Relaxed crystal structures

La2Mo2O9 (P1), relaxed in r2SCAN+rVV10:
{"group": "P1", "cell": {"a": 7.032, "b": 7.161, "c": 7.264, "alpha": 93.35, "beta": 90.58, "gamma": 88.68}, "sites": [["La", "1a", 0, 0, 0], ["La", "1a", 0.2213, 0.4256, 0.3018], ["La", "1a", 0.5118, 0.2409, 0.8283], ["La", "1a", 0.7409, 0.7655, 0.5752], ["Mo", "1a", 0.0438, 0.4219, 0.7713], ["Mo", "1a", 0.1894, 0.9169, 0.4718], ["Mo", "1a", 0.5271, 0.7931, 0.0196], ["Mo", "1a", 0.6998, 0.2989, 0.3585], ["O", "1a", 0.0449, 0.0127, 0.6522], ["O", "1a", 0.1946, 0.3355, 0.9669], ["O", "1a", 0.218, 0.0765, 0.2991], ["O", "1a", 0.2553, 0.3558, 0.6246], ["O", "1a", 0.3594, 0.6904, 0.166], ["O", "1a", 0.35, 0.967, 0.943], ["O", "1a", 0.4037, 0.8403, 0.5657], ["O", "1a", 0.5351, 0.2612, 0.1706], ["O", "1a", 0.5765, 0.5994, 0.858], ["O", "1a", 0.5637, 0.5017, 0.4448], ["O", "1a", 0.6615, 0.12, 0.5099], ["O", "1a", 0.7142, 0.8417, 0.1868], ["O", "1a", 0.7006, 0.9465, 0.8518], ["O", "1a", 0.8537, 0.2884, 0.8583], ["O", "1a", 0.9125, 0.2698, 0.2226], ["O", "1a", 0.9044, 0.4381, 0.5425], ["O", "1a", 1.0167, 0.6647, 0.8319], ["O", "1a", 1.0447, 0.7328, 0.378]]}

AlTa2O6 (P42/mnm), relaxed in r2SCAN+rVV10:
{"group": "P4_2/mnm", "cell": {"a": 4.621, "c": 8.969}, "sites": [["Al", "2a", 0, 0, 0], ["Ta", "4e", 0, 0, 0.3392], ["O", "4f", 0.2856, 0.2856, 0], ["O", "8j", 0.3053, 0.3053, 0.3399]]}

AlTa2O6 (P42/mnm), relaxed in PBEsol:
{"group": "P4_2/mnm", "cell": {"a": 4.632, "c": 8.959}, "sites": [["Al", "2a", 0, 0, 0], ["Ta", "4e", 0, 0, 0.3388], ["O", "4f", 0.2863, 0.2863, 0], ["O", "8j", 0.305, 0.305, 0.3393]]}

TiPdSb (F-43m), no spin, relaxed in r2SCAN+rVV10:
{"group": "F-43m", "cell": {"a": 6.179}, "sites": [["Ti", "4a", 0, 0, 0], ["Pd", "4c", 0.25, 0.25, 0.25], ["Sb", "4b", 0.5, 0.5, 0.5]]}

TiRhSb (F-43m), no spin, relaxed in r2SCAN+rVV10:
{"group": "F-43m", "cell": {"a": 6.087}, "sites": [["Ti", "4a", 0, 0, 0], ["Rh", "4c", 0.25, 0.25, 0.25], ["Sb", "4b", 0.5, 0.5, 0.5]]}

Ca5Ge3O11 (P-1), relaxed in r2SCAN+rVV10:
{"group": "P-1", "cell": {"a": 6.91, "b": 6.959, "c": 10.957, "alpha": 85.75, "beta": 84.49, "gamma": 77.48}, "sites": [["Ca", "2i", -0.0032, 0.0403, 0.2431], ["Ca", "2i", 0.0682, 0.4477, 0.7494], ["Ca", "2i", 0.2825, 0.7, 0.0083], ["Ca", "2i", 0.3125, 0.6686, 0.4872], ["Ca", "2i", 0.4587, 0.1019, 0.7706], ["Ge", "2i", 0.2008, 0.1771, 0.4637], ["Ge", "2i", 0.2049, 0.2171, 0.016], ["Ge", "2i", 0.466, 0.4174, 0.2672], ["O", "2i", 0.01, 0.6778, 0.8929], ["O", "2i", 0.0201, 0.709, 0.6023], ["O", "2i", 0.1209, 0.1589, 0.878], ["O", "2i", 0.1704, 0.1517, 0.6219], ["O", "2i", 0.2567, 0.5749, 0.2166], ["O", "2i", 0.2822, 0.9616, 0.3843], ["O", "2i", 0.29, 0.996, 0.1021], ["O", "2i", 0.3791, 0.3295, 0.4236], ["O", "2i", 0.3777, 0.3592, 0.9607], ["O", "2i", 0.3895, 0.7869, 0.7998], ["O", "2i", 0.3989, 0.4341, 0.6683]]}

Ba2Sb2O7 (Imma), relaxed in r2SCAN+rVV10:
{"group": "Imma", "cell": {"a": 7.667, "b": 10.584, "c": 7.961}, "sites": [["Ba", "4a", 0, 0, 0], ["Ba", "4c", 0.25, 0.25, 0.25], ["Sb", "4b", 0, 0, 0.5], ["Sb", "4d", 0.25, 0.25, 0.75], ["O", "4e", 0, 0.25, 0.846], ["O", "8h", 0, 0.0882, 0.2922], ["O", "16j", 0.1965, 0.1197, 0.576]]}
